Relaxed structures: Ti4N3

In Ti4N3, one N atom in 12 (site 2 of 2) was replaced by O or S. All runs used one cell of 28 atoms, in which the atoms and the lattice relaxed.

O substituting for N (site 2 of 2) in Ti4N3 (R-3m), 1 in 12, relaxed in r2SCAN:
{"group": "R3m", "cell": {"a": 5.987, "c": 28.9}, "sites": [["N", "3a", 0, 0, 0.0816], ["N", "3a", 0, 0, 0.4999], ["N", "9b", 0.0006, 0.5003, 0.5003], ["N", "9b", 0.1668, 0.3336, 0.2518], ["N", "9b", 0.1668, 0.3336, 0.415], ["O", "3a", 0, 0, 0.9175], ["Ti", "3a", 0, 0, 0.2101], ["Ti", "3a", 0, 0, 0.375], ["Ti", "3a", 0, 0, 0.6245], ["Ti", "3a", 0, 0, 0.7902], ["Ti", "9b", 0.0003, 0.5001, 0.7903], ["Ti", "9b", 0.009, 0.5045, 0.2089], ["Ti", "9b", 0.1667, 0.3334, 0.7082], ["Ti", "9b", 0.1691, 0.3382, 0.9593]]}

O substituting for N (site 2 of 2) in Ti4N3 (R-3m), 1 in 12, relaxed in PBEsol:
{"group": "R3m", "cell": {"a": 5.949, "c": 28.684}, "sites": [["N", "3a", 0, 0, 0.0001], ["N", "3a", 0, 0, 0.4187], ["N", "9b", 0.0003, 0.5001, 0.5813], ["N", "9b", 0.0003, 0.5002, 0.4187], ["N", "9b", 0.1669, 0.3339, 0.3331], ["O", "3a", 0, 0, 0.582], ["Ti", "3a", 0, 0, 0.1247], ["Ti", "3a", 0, 0, 0.2901], ["Ti", "3a", 0, 0, 0.7098], ["Ti", "3a", 0, 0, 0.8756], ["Ti", "9b", 0, 0.5, 0.1248], ["Ti", "9b", 0.0047, 0.5023, 0.8745], ["Ti", "9b", 0.1668, 0.3337, 0.0431], ["Ti", "9b", 0.1708, 0.3415, 0.6243]]}

S substituting for N (site 2 of 2) in Ti4N3 (R-3m), 1 in 12, relaxed in r2SCAN:
{"group": "R3m", "cell": {"a": 6.068, "c": 29.156}, "sites": [["N", "3a", 0, 0, 0.5018], ["N", "3a", 0, 0, 0.9189], ["N", "9b", 0.0015, 0.5008, 0.0821], ["N", "9b", 0.0017, 0.5009, 0.918], ["N", "9b", 0.002, 0.501, 0.5008], ["S", "3a", 0, 0, 0.0781], ["Ti", "3a", 0, 0, 0.2101], ["Ti", "3a", 0, 0, 0.3773], ["Ti", "3a", 0, 0, 0.6227], ["Ti", "3a", 0, 0, 0.7904], ["Ti", "9b", 0.0308, 0.5154, 0.3717], ["Ti", "9b", 0.1675, 0.3349, 0.9576], ["Ti", "9b", 0.1681, 0.3363, 0.5433], ["Ti", "9b", 0.1744, 0.3487, 0.1268]]}

S substituting for N (site 2 of 2) in Ti4N3 (R-3m), 1 in 12, relaxed in PBEsol:
{"group": "R3m", "cell": {"a": 6.025, "c": 28.94}, "sites": [["N", "3a", 0, 0, 0.0809], ["N", "3a", 0, 0, 0.4981], ["N", "9b", 0.1674, 0.3348, 0.2514], ["N", "9b", 0.1676, 0.3351, 0.4151], ["N", "9b", 0.1676, 0.3352, 0.8326], ["S", "3a", 0, 0, 0.9223], ["Ti", "3a", 0, 0, 0.2095], ["Ti", "3a", 0, 0, 0.3775], ["Ti", "3a", 0, 0, 0.6224], ["Ti", "3a", 0, 0, 0.7901], ["Ti", "9b", 0.0019, 0.5009, 0.376], ["Ti", "9b", 0.003, 0.5015, 0.7899], ["Ti", "9b", 0.0145, 0.5073, 0.2067], ["Ti", "9b", 0.1827, 0.3654, 0.9613]]}
